Relaxed structures from a DFT study of these cases:
- P on Si's site with added H near the interface of SiO2 on Si(001)
- P on Si's site near the interface of SiO2 on Si(001)

They can include metastable forms and reference structures, such as a clean host or a free molecule. Learned potentials proposed many of the starting structures, and made any amorphous part.

A periodic cell (H6O86PSi165, charge +1), relaxed in HSE06:
258
Lattice="12.1738 0 0 0 12.1738 0 -0.3008 0.1299 29.8115" pbc="T T T"
O 0.972 8.331 0.038
O 5.984 6.082 0.136
Si 9.373 11.264 0.131
O 3.824 1.377 0.26
Si 2.466 8.956 0.419
O 10.431 10.112 0.514
Si 2.271 0.925 0.568
Si 4.494 5.56 0.648
Si 5.303 1.917 0.722
Si 7.471 6.626 0.694
Si 11.729 7.685 0.654
Si 7.131 10.572 0.654
Si 11.911 3.913 0.768
Si 9.566 3.295 0.927
O 9.873 0.323 1.033
Si 2.331 10.983 1.705
Si 3.525 7.345 1.837
Si 10.915 9.439 1.946
Si 6.123 0.078 1.951
Si 1.121 2.436 1.975
Si 12.105 5.877 2.007
Si 7.212 8.597 1.955
Si 4.828 3.741 2.079
Si 8.419 4.976 2.063
Si 9.663 1.403 2.242
Si 0.524 10.419 3.184
Si 4.181 11.56 3.164
Si 2.927 3.146 3.328
Si 1.772 6.646 3.272
Si 5.33 8.014 3.253
Si 6.645 4.288 3.426
Si 10.253 5.562 3.408
Si 9.046 9.098 3.352
Si 7.809 0.691 3.458
Si 11.587 1.784 3.468
Si 3.551 1.224 4.571
Si 1.132 8.551 4.555
Si 4.758 9.805 4.644
Si 10.878 3.683 4.705
Si 2.369 4.922 4.732
Si 5.995 6.184 4.652
Si 8.447 10.965 4.689
Si -0.045 12.11 4.739
Si 7.205 2.486 4.804
Si 9.656 7.349 4.778
Si 1.784 0.614 6.024
Si 5.332 1.833 6.031
Si 4.205 5.533 6.045
Si 11.528 7.977 6.028
Si 2.934 9.159 5.981
Si 6.599 10.369 6.026
Si 9.065 3.079 6.09
Si 0.524 4.309 6.052
Si 7.801 6.74 6.069
Si 10.265 11.563 6.062
Si 9.671 1.238 7.408
Si 1.143 2.458 7.37
Si 4.778 3.68 7.383
Si 8.425 4.909 7.422
Si -0.073 6.139 7.393
Si 3.57 7.357 7.381
Si 7.209 8.56 7.421
Si 10.879 9.758 7.425
Si 2.36 10.969 7.383
Si 5.985 12.193 7.388
Si 7.822 0.641 8.735
Si 11.498 1.869 8.749
Si 2.959 3.075 8.734
Si 10.271 5.526 8.749
Si 1.754 6.729 8.743
Si 6.594 4.275 8.763
Si 5.387 7.94 8.771
Si 9.048 9.145 8.781
Si 0.529 10.404 8.754
Si 4.168 11.569 8.755
Si -0.08 0.059 10.113
Si 3.563 1.248 10.089
Si 7.233 2.462 10.109
Si 10.896 3.707 10.112
Si 2.374 4.9 10.096
Si 5.983 6.1 10.137
Si 9.638 7.299 10.142
Si 1.119 8.553 10.079
Si 4.782 9.759 10.123
Si 8.43 10.999 10.099
Si 5.395 1.844 11.439
Si 2.925 9.145 11.441
Si 10.252 11.633 11.448
Si 1.743 0.666 11.467
Si 9.061 3.103 11.459
Si 0.587 4.277 11.469
Si 4.16 5.477 11.517
Si 7.812 6.677 11.508
Si 11.484 7.945 11.454
Si 6.604 10.401 11.459
Si 9.672 1.299 12.814
Si 4.82 3.634 12.844
Si -0.034 6.107 12.799
Si 3.526 7.344 12.84
Si 7.166 8.546 12.774
Si 10.809 9.773 12.759
Si 2.329 10.975 12.76
Si 5.998 12.228 12.825
Si 1.183 2.48 12.883
Si 8.453 4.863 12.907
Si 8.967 9.198 14.109
Si 0.492 10.322 14.059
Si 4.134 11.575 14.119
Si 7.829 0.748 14.161
Si 11.491 1.899 14.195
Si 10.363 5.504 14.191
P 1.733 6.702 14.211
Si 5.357 7.98 14.174
Si 3.048 3.02 14.261
Si 6.587 4.222 14.279
Si 9.699 7.395 15.409
Si 8.372 11.066 15.435
Si -0.104 12.152 15.402
Si 5.974 6.161 15.48
Si 1.069 8.528 15.513
Si 4.781 9.808 15.532
Si 3.584 1.11 15.633
Si 10.906 3.697 15.632
Si 2.476 4.919 15.56
Si 7.14 2.385 15.748
Si 7.935 6.594 16.649
Si 10.295 11.415 16.709
Si 1.765 0.09 16.79
Si 11.247 8.413 16.846
Si 2.858 9.332 16.79
Si 6.444 10.938 16.771
Si 8.869 3.553 16.888
Si 0.657 4.321 16.904
Si 5.529 1.045 17.004
Si 4.278 5.603 16.98
O 8.275 5.065 17.108
O 10.801 9.931 17.176
O 2.262 10.774 17.249
H 4.665 4.313 17.622
O 0.409 5.759 17.611
H 10.064 0.086 17.908
O 7.857 7.643 17.89
O 1.097 3.308 18.095
O 3.079 8.416 18.134
O 1.283 0.732 18.201
O 6.875 10.159 18.158
O 9.209 3.108 18.421
O 11.348 7.822 18.356
Si 4.148 7.3 18.653
Si 11.702 6.332 18.841
Si 7.033 8.682 18.806
O 5.547 8.062 18.927
Si 1.596 2.078 19.022
O 10.363 5.456 18.959
Si 4.602 1.322 19.219
O 3.202 2.181 19.226
Si 9.657 4.15 19.592
O 4.298 12.005 19.808
O 3.727 6.716 20.123
O 5.632 2.098 20.191
O 0.391 6.331 20.177
O 7.834 8.83 20.19
O 0.774 2.002 20.408
O 8.4 4.654 20.435
O 10.755 3.413 20.472
H 2.116 11.005 20.628
O 6.077 5.734 20.799
O 10.591 0.875 21.126
O 8.003 1.459 21.093
H 2.406 7.956 21.08
O 8.725 11.144 21.128
Si 3.451 11.389 21.08
Si 11.533 2.201 21.169
Si 4.709 6.357 21.392
Si 6.554 2.016 21.52
Si 7.268 4.925 21.531
Si 8.12 9.7 21.529
Si 9.12 0.435 21.659
Si 0.528 6.962 21.659
O 1.693 8.072 21.711
O 4.204 10.105 21.704
O 6.721 3.514 22.098
O 11.313 7.663 22.055
O 3.354 0.364 22.216
O 5.046 7.705 22.197
O 4.006 5.236 22.306
O 6.716 9.816 22.301
O 9.186 9.023 22.508
O 0.798 5.705 22.634
Si 5.235 9.258 22.601
O 5.862 1.079 22.65
O 11.777 2.66 22.695
O 7.77 5.818 22.78
Si 4.338 1.144 23.226
O 3.905 2.691 23.176
O 9.967 4.57 23.201
Si 10.38 8.237 23.226
O 9.052 0.523 23.271
Si 3.879 4.239 23.577
Si 11.006 3.512 23.839
Si 8.954 5.64 23.87
O 9.729 7.033 24.095
Si 1.083 5.318 24.167
O 11.266 9.148 24.231
O 5.001 9.421 24.199
O 2.46 4.512 24.275
O 11.311 0.244 24.482
Si 9.86 0.934 24.6
O 4.243 0.463 24.697
O 10.11 2.521 24.738
O -0.082 4.328 24.71
O 5.046 4.53 24.663
O 1.15 6.669 25.029
O 1.702 11.999 24.982
O 4.807 7.058 25.16
O 8.404 5.106 25.281
Si 5.438 8.51 25.472
O 7.061 8.505 25.634
Si 0.228 12.154 25.628
Si 11.179 9.371 25.842
Si 3.089 12.282 25.779
O 9.072 0.454 25.902
Si 4.949 5.615 25.861
O 9.592 9.415 26.121
O -0.242 10.742 26.303
Si 1.128 7.373 26.479
O 2.264 8.523 26.517
O 0.324 1.303 26.598
O 11.874 8.129 26.632
Si 8.078 9.271 26.644
O 6.286 5.731 26.744
O 3.308 11.01 26.742
O 2.915 1.395 26.753
Si 7.758 5.074 26.754
O 3.687 5.223 26.768
O 7.475 10.761 26.836
O 4.814 8.987 26.89
O 7.469 3.559 27.212
Si 8.296 12.105 27.197
Si 3.319 9.485 27.268
Si 1.565 1.925 27.48
O 1.755 3.546 27.639
O 1.4 6.202 27.583
O 7.293 1.046 27.774
Si 2.489 5.002 27.816
O 8.727 5.887 27.77
O 8.17 8.479 28.048
Si 7.295 2.521 28.427
O 9.334 11.739 28.381
Si 8.74 7.158 28.805
O 1.286 1.218 28.913
O 3.011 9.392 28.858
H -0.164 4.276 29.17
H 6.036 10.486 29.23
O 5.903 2.595 29.267
O 3.174 5.171 29.277
O 8.559 2.817 29.381
O 10.264 7.426 29.35

A periodic cell (H6O86PSi165, net moment 1 μB), relaxed in HSE06:
258
Lattice="12.1738 0 0 0 12.1738 0 -0.3008 0.1299 29.8115" pbc="T T T"
O 0.969 8.331 0.036
O 5.984 6.083 0.134
Si 9.37 11.265 0.136
O 3.823 1.38 0.255
Si 2.463 8.955 0.424
O 10.432 10.117 0.517
Si 2.271 0.925 0.573
Si 5.302 1.917 0.725
Si 4.494 5.561 0.652
Si 7.469 6.626 0.701
Si 11.727 7.687 0.659
Si 7.13 10.574 0.661
Si 11.911 3.913 0.774
Si 9.565 3.298 0.932
O 9.87 0.333 1.024
Si 2.33 10.983 1.709
Si 3.523 7.345 1.841
Si 6.122 0.08 1.957
Si 1.122 2.436 1.979
Si 12.104 5.878 2.01
Si 7.212 8.597 1.96
Si 10.915 9.441 1.951
Si 4.828 3.742 2.082
Si 8.419 4.978 2.069
Si 9.663 1.404 2.244
Si 0.524 10.419 3.19
Si 4.18 11.56 3.171
Si 2.928 3.146 3.333
Si 1.771 6.646 3.277
Si 5.329 8.014 3.259
Si 6.644 4.289 3.432
Si 10.253 5.563 3.414
Si 9.046 9.098 3.357
Si 7.811 0.692 3.462
Si 11.587 1.783 3.471
Si 3.551 1.224 4.578
Si 1.131 8.552 4.562
Si 10.88 3.682 4.71
Si 2.369 4.921 4.738
Si 5.995 6.185 4.66
Si 4.757 9.805 4.651
Si 8.447 10.965 4.695
Si -0.046 12.111 4.745
Si 7.206 2.486 4.81
Si 9.655 7.349 4.785
Si 1.784 0.614 6.031
Si 5.334 1.833 6.037
Si 11.527 7.977 6.036
Si 2.934 9.158 5.989
Si 6.599 10.367 6.032
Si 9.067 3.08 6.095
Si 0.525 4.309 6.059
Si 4.205 5.532 6.053
Si 7.801 6.739 6.077
Si 10.265 11.563 6.069
Si 9.672 1.239 7.413
Si 1.145 2.458 7.376
Si 4.78 3.679 7.388
Si 8.429 4.907 7.428
Si -0.071 6.14 7.399
Si 3.571 7.356 7.388
Si 7.208 8.56 7.428
Si 10.879 9.758 7.433
Si 2.36 10.97 7.388
Si 5.986 12.193 7.392
Si 7.823 0.641 8.741
Si 2.961 3.077 8.742
Si 11.499 1.87 8.756
Si 6.597 4.274 8.767
Si 10.274 5.526 8.757
Si 1.754 6.73 8.751
Si 5.388 7.938 8.78
Si 9.047 9.144 8.79
Si 0.53 10.404 8.762
Si 4.168 11.571 8.758
Si -0.077 0.058 10.118
Si 3.563 1.251 10.093
Si 7.236 2.46 10.114
Si 10.9 3.711 10.119
Si 2.375 4.898 10.104
Si 5.982 6.1 10.143
Si 9.642 7.296 10.148
Si 1.119 8.557 10.085
Si 4.781 9.757 10.128
Si 8.43 11.002 10.104
Si 5.396 1.843 11.44
Si 2.93 9.139 11.445
Si 1.744 0.666 11.474
Si 9.064 3.104 11.463
Si 0.587 4.281 11.476
Si 4.161 5.478 11.521
Si 7.813 6.675 11.511
Si 11.487 7.942 11.46
Si 6.603 10.4 11.462
Si 10.253 11.635 11.45
Si 9.674 1.302 12.813
Si 4.814 3.63 12.839
Si -0.039 6.111 12.8
Si 3.541 7.343 12.831
Si 7.165 8.545 12.769
Si 10.818 9.773 12.756
Si 2.327 10.971 12.755
Si 6.002 12.228 12.822
Si 1.189 2.481 12.881
Si 8.456 4.862 12.91
Si 8.971 9.199 14.102
Si 0.493 10.324 14.058
Si 4.139 11.566 14.112
Si 7.83 0.751 14.159
Si 11.494 1.901 14.195
Si 10.365 5.509 14.193
P 1.735 6.702 14.212
Si 5.362 7.979 14.168
Si 3.052 3.013 14.264
Si 6.582 4.22 14.272
Si 9.7 7.4 15.405
Si 8.374 11.066 15.425
Si -0.102 12.15 15.396
Si 5.976 6.161 15.473
Si 1.058 8.535 15.503
Si 4.781 9.798 15.527
Si 3.586 1.104 15.622
Si 10.91 3.701 15.625
Si 2.481 4.907 15.553
Si 7.141 2.387 15.742
Si 7.936 6.594 16.638
Si 10.294 11.415 16.699
Si 1.768 0.085 16.78
Si 11.246 8.425 16.839
Si 2.851 9.33 16.777
Si 6.445 10.934 16.758
Si 8.873 3.557 16.876
Si 0.663 4.317 16.893
Si 5.533 1.038 16.992
Si 4.281 5.596 16.97
O 8.283 5.068 17.114
O 10.787 9.935 17.195
O 2.278 10.777 17.254
H 4.687 4.324 17.638
O 0.417 5.751 17.614
H 10.06 0.096 17.892
O 7.851 7.634 17.89
O 1.092 3.307 18.099
O 3.075 8.414 18.128
O 1.285 0.726 18.196
O 6.874 10.158 18.152
O 11.356 7.824 18.349
O 9.212 3.111 18.415
Si 4.146 7.298 18.636
Si 11.707 6.335 18.831
Si 7.028 8.68 18.795
O 5.542 8.063 18.934
Si 1.595 2.074 19.012
O 10.367 5.463 18.969
Si 4.604 1.321 19.203
O 3.2 2.175 19.23
Si 9.658 4.152 19.583
O 4.306 12.006 19.812
O 3.725 6.717 20.114
O 5.63 2.098 20.186
O 0.393 6.336 20.174
O 7.828 8.829 20.185
O 0.772 1.994 20.403
O 8.402 4.651 20.435
O 10.749 3.41 20.472
H 2.117 11.007 20.622
O 6.079 5.737 20.797
O 10.59 0.873 21.129
O 8.001 1.458 21.097
H 2.401 7.961 21.07
O 8.722 11.142 21.13
Si 3.452 11.392 21.074
Si 11.532 2.199 21.16
Si 4.705 6.36 21.379
Si 6.549 2.017 21.512
Si 7.267 4.924 21.525
Si 8.115 9.697 21.52
Si 9.118 0.434 21.657
Si 0.527 6.964 21.652
O 1.697 8.069 21.714
O 4.2 10.107 21.706
O 6.717 3.514 22.095
O 11.315 7.667 22.055
O 3.349 0.361 22.217
O 5.042 7.703 22.196
O 4.006 5.236 22.298
O 6.714 9.813 22.3
O 9.18 9.02 22.505
O 5.858 1.082 22.648
O 0.791 5.707 22.631
Si 5.232 9.257 22.596
O 11.777 2.658 22.69
O 7.769 5.814 22.779
Si 4.334 1.144 23.222
O 3.899 2.691 23.176
O 9.968 4.569 23.201
Si 10.376 8.236 23.222
O 9.051 0.519 23.272
Si 3.879 4.242 23.568
Si 11.008 3.509 23.833
Si 8.953 5.638 23.868
O 9.727 7.032 24.092
Si 1.081 5.32 24.162
O 11.26 9.149 24.23
O 5 9.419 24.197
O 2.461 4.519 24.268
O 11.313 0.243 24.48
Si 9.861 0.932 24.599
O 4.241 0.465 24.694
O 10.112 2.519 24.735
O -0.08 4.324 24.706
O 5.045 4.532 24.657
O 1.145 6.669 25.027
O 1.702 11.997 24.981
O 4.803 7.059 25.158
O 8.405 5.106 25.281
Si 5.436 8.511 25.47
O 7.058 8.506 25.635
Si 0.228 12.153 25.628
Si 11.176 9.37 25.841
Si 3.089 12.282 25.776
O 9.077 0.453 25.904
Si 4.947 5.614 25.857
O 9.589 9.413 26.122
O -0.244 10.741 26.301
Si 1.127 7.372 26.477
O 2.262 8.523 26.513
O 0.325 1.302 26.598
O 11.872 8.129 26.63
Si 8.074 9.271 26.646
O 6.285 5.732 26.738
O 3.308 11.008 26.739
O 2.915 1.394 26.751
Si 7.757 5.076 26.754
O 3.686 5.22 26.763
O 7.474 10.764 26.831
O 4.811 8.987 26.888
O 7.467 3.562 27.213
Si 8.297 12.106 27.198
Si 3.316 9.484 27.269
Si 1.566 1.924 27.483
O 1.757 3.545 27.637
O 1.401 6.2 27.579
O 7.297 1.05 27.77
Si 2.491 5.001 27.816
O 8.724 5.893 27.768
O 8.166 8.481 28.048
Si 7.296 2.523 28.43
O 9.332 11.733 28.381
Si 8.737 7.16 28.811
O 1.287 1.216 28.913
O 3.006 9.391 28.856
H -0.167 4.274 29.175
H 6.04 10.49 29.232
O 5.902 2.592 29.265
O 3.178 5.174 29.274
O 10.263 7.431 29.349
O 8.56 2.823 29.38

A periodic cell (H7O86PSi165, charge -2), relaxed in r2SCAN:
259
Lattice="12.1738 0 0 0 12.1738 0 -0.3008 0.1299 29.8115" pbc="T T T"
O 5.962 6.081 0.08
Si 9.347 11.26 0.121
O 3.79 1.407 0.179
Si 2.442 8.955 0.41
Si 2.244 0.935 0.542
O 10.402 10.092 0.469
Si 4.478 5.567 0.644
Si 11.72 7.684 0.63
Si 7.102 10.585 0.631
Si 5.265 1.935 0.688
Si 11.891 3.917 0.725
Si 7.445 6.624 0.677
Si 9.541 3.296 0.879
O 9.884 0.321 1
Si 2.305 10.994 1.674
Si 3.506 7.352 1.823
Si 6.095 0.1 1.919
Si 1.106 2.45 1.945
Si 7.188 8.604 1.923
Si 10.898 9.437 1.921
Si 8.403 4.975 2.035
Si 12.094 5.875 1.976
Si 4.812 3.749 2.065
Si 9.649 1.415 2.208
Si 4.152 11.578 3.136
Si 5.312 8.023 3.233
Si 0.497 10.431 3.155
Si 2.907 3.155 3.305
Si 1.747 6.657 3.252
Si 9.025 9.108 3.323
Si 7.793 0.708 3.422
Si 11.565 1.808 3.443
Si 6.631 4.301 3.408
Si 10.239 5.566 3.383
Si 1.11 8.565 4.537
Si 3.533 1.24 4.556
Si 5.98 6.198 4.641
Si 4.733 9.821 4.621
Si 10.867 3.696 4.696
Si 2.353 4.934 4.717
Si 8.423 10.98 4.662
Si 12.112 12.13 4.711
Si 7.195 2.498 4.786
Si 9.637 7.359 4.754
Si 1.766 0.633 6.008
Si 5.321 1.855 6.018
Si 4.189 5.548 6.036
Si 11.508 7.993 6.016
Si 2.917 9.173 5.973
Si 6.569 10.39 6.003
Si 10.246 11.582 6.039
Si 9.048 3.089 6.084
Si 0.514 4.324 6.05
Si 7.787 6.749 6.061
Si 5.978 0.046 7.366
Si 9.656 1.247 7.404
Si 1.137 2.473 7.367
Si 4.769 3.698 7.371
Si 8.41 4.918 7.418
Si 12.087 6.156 7.386
Si 3.554 7.372 7.37
Si 7.168 8.581 7.388
Si 10.864 9.782 7.411
Si 2.352 10.994 7.362
Si 7.805 0.655 8.738
Si 11.488 1.885 8.748
Si 2.952 3.095 8.732
Si 10.255 5.538 8.746
Si 1.738 6.746 8.74
Si 9.002 9.18 8.736
Si 0.523 10.436 8.741
Si 4.163 11.603 8.731
Si 6.578 4.291 8.766
Si 5.368 7.948 8.767
Si -0.07 0.088 10.129
Si 3.566 1.272 10.097
Si 7.228 2.476 10.124
Si 10.899 3.721 10.12
Si 2.36 4.913 10.107
Si 9.569 7.338 10.084
Si 1.103 8.583 10.064
Si 4.774 9.794 10.101
Si 8.416 11.009 10.106
Si 5.95 6.105 10.163
Si 11.4 8.004 11.359
Si 2.935 9.172 11.415
Si 10.246 11.659 11.444
Si 1.758 0.717 11.498
Si 5.396 1.852 11.46
Si 9.064 3.116 11.468
Si 0.571 4.317 11.49
Si 7.794 6.683 11.512
Si 6.59 10.387 11.472
Si 4.128 5.492 11.556
Si -0.107 6.222 12.69
Si 10.793 9.797 12.749
Si 9.695 1.319 12.831
Si 3.428 7.37 12.833
Si 7.116 8.517 12.807
Si 2.328 10.988 12.754
Si 6.008 12.221 12.834
Si 1.218 2.537 12.944
Si 4.823 3.631 12.878
Si 8.469 4.879 12.917
P 1.567 6.812 14.042
Si 8.953 9.196 14.107
Si 0.468 10.39 14.062
Si 4.172 11.472 14.123
Si 7.852 0.738 14.177
Si 11.521 1.923 14.233
Si 10.391 5.546 14.176
Si 5.298 7.893 14.214
Si 6.619 4.207 14.286
Si 3.136 2.902 14.364
Si 9.722 7.421 15.42
Si 1.054 8.551 15.392
Si 6.002 6.096 15.546
Si 8.392 11.053 15.45
Si -0.081 12.183 15.452
Si 11.024 3.76 15.626
H 2.798 5.795 15.572
Si 4.811 9.737 15.572
Si 3.633 0.964 15.657
Si 7.21 2.385 15.768
Si 2.922 4.428 16.124
Si 7.98 6.584 16.657
Si 2.851 9.216 16.742
Si 10.313 11.402 16.73
Si 11.31 8.437 16.809
Si 6.473 10.909 16.798
Si 1.806 12.145 16.849
Si 8.98 3.567 16.882
Si 5.582 1.021 17.018
Si 0.79 4.189 17.027
O 8.389 5.077 17.161
O 10.827 9.93 17.25
Si 4.708 5.305 17.35
O 2.249 10.631 17.32
O 0.576 5.671 17.675
H 10.05 12.244 17.93
O 7.837 7.583 17.951
O 3.092 8.191 18.025
H 5.594 4.436 18.178
O 6.939 10.148 18.2
O 1.355 0.594 18.297
O 0.836 3.159 18.307
O 11.467 7.786 18.304
O 9.32 3.104 18.429
Si 4.218 7.207 18.676
Si 11.83 6.316 18.826
Si 7.041 8.663 18.836
O 10.484 5.453 19.023
O 5.528 8.118 19.015
Si 1.563 1.964 19.108
Si 4.601 1.343 19.194
O 3.175 2.179 19.255
Si 9.748 4.141 19.603
O 4.327 12.015 19.811
O 5.592 2.138 20.216
O 0.497 6.38 20.189
O 3.736 6.73 20.187
O 7.842 8.789 20.239
O 8.461 4.644 20.431
O 0.806 1.844 20.541
O 10.803 3.386 20.541
H 2.144 10.984 20.608
O 6.105 5.73 20.809
O 7.985 1.443 21.061
Si 3.475 11.381 21.056
O 10.579 0.847 21.174
Si 11.552 2.151 21.229
H 2.459 7.955 21.172
O 8.723 11.125 21.153
Si 4.739 6.355 21.418
Si 6.55 2.03 21.509
Si 7.317 4.925 21.512
Si 8.129 9.678 21.555
Si 9.093 0.429 21.663
Si 0.576 6.948 21.688
O 4.227 10.091 21.686
O 1.775 8.018 21.849
O 6.768 3.518 22.107
O 11.356 7.668 22.064
O 3.36 0.342 22.212
O 5.1 7.692 22.24
O 4.04 5.231 22.342
O 6.737 9.822 22.353
O 9.203 9.01 22.541
Si 5.247 9.258 22.608
O 5.871 1.087 22.653
O 0.767 5.658 22.65
O 11.787 2.612 22.765
O 7.816 5.84 22.757
Si 4.342 1.132 23.216
O 3.896 2.68 23.186
O 9.983 4.549 23.217
Si 10.415 8.229 23.236
O 8.995 0.549 23.278
Si 3.886 4.227 23.599
Si 11.009 3.489 23.879
Si 8.976 5.64 23.867
O 9.782 7.016 24.113
Si 1.074 5.3 24.187
O 11.297 9.154 24.237
O 4.969 9.436 24.203
O 2.462 4.508 24.295
O 11.274 0.22 24.463
Si 9.828 0.927 24.602
O 4.242 0.444 24.686
O 5.049 4.5 24.699
O 10.094 2.511 24.779
O -0.083 4.309 24.757
O 1.125 6.668 25.028
O 1.685 11.989 24.956
O 4.796 7.048 25.126
O 8.383 5.113 25.264
Si 5.425 8.502 25.454
O 7.052 8.491 25.591
Si 0.209 12.159 25.605
Si 11.172 9.382 25.847
Si 3.076 12.27 25.757
O 9.041 0.432 25.896
Si 4.94 5.621 25.867
O 9.576 9.428 26.089
O -0.251 10.755 26.311
O 0.305 1.327 26.547
Si 1.11 7.376 26.482
O 2.255 8.52 26.492
O 11.856 8.136 26.641
Si 8.06 9.259 26.617
O 2.897 1.391 26.721
Si 7.742 5.073 26.745
O 6.278 5.76 26.748
O 3.303 10.996 26.717
O 3.665 5.259 26.765
O 7.436 10.744 26.806
O 4.809 8.965 26.881
O 7.429 3.549 27.16
Si 8.251 12.091 27.188
Si 3.313 9.474 27.26
Si 1.547 1.929 27.456
O 1.747 3.55 27.598
O 1.371 6.203 27.584
O 7.237 1.036 27.736
Si 2.468 5.007 27.817
O 8.727 5.867 27.756
O 8.154 8.456 28.008
Si 7.251 2.517 28.391
O 9.3 11.731 28.358
Si 8.726 7.146 28.799
O 3.003 9.383 28.84
O 1.25 1.209 28.872
H -0.181 4.283 29.125
O 5.853 2.617 29.21
H 6.033 10.51 29.183
O 8.528 2.802 29.327
O 3.15 5.162 29.271
O 10.259 7.43 29.303
O 0.653 8.461 29.783
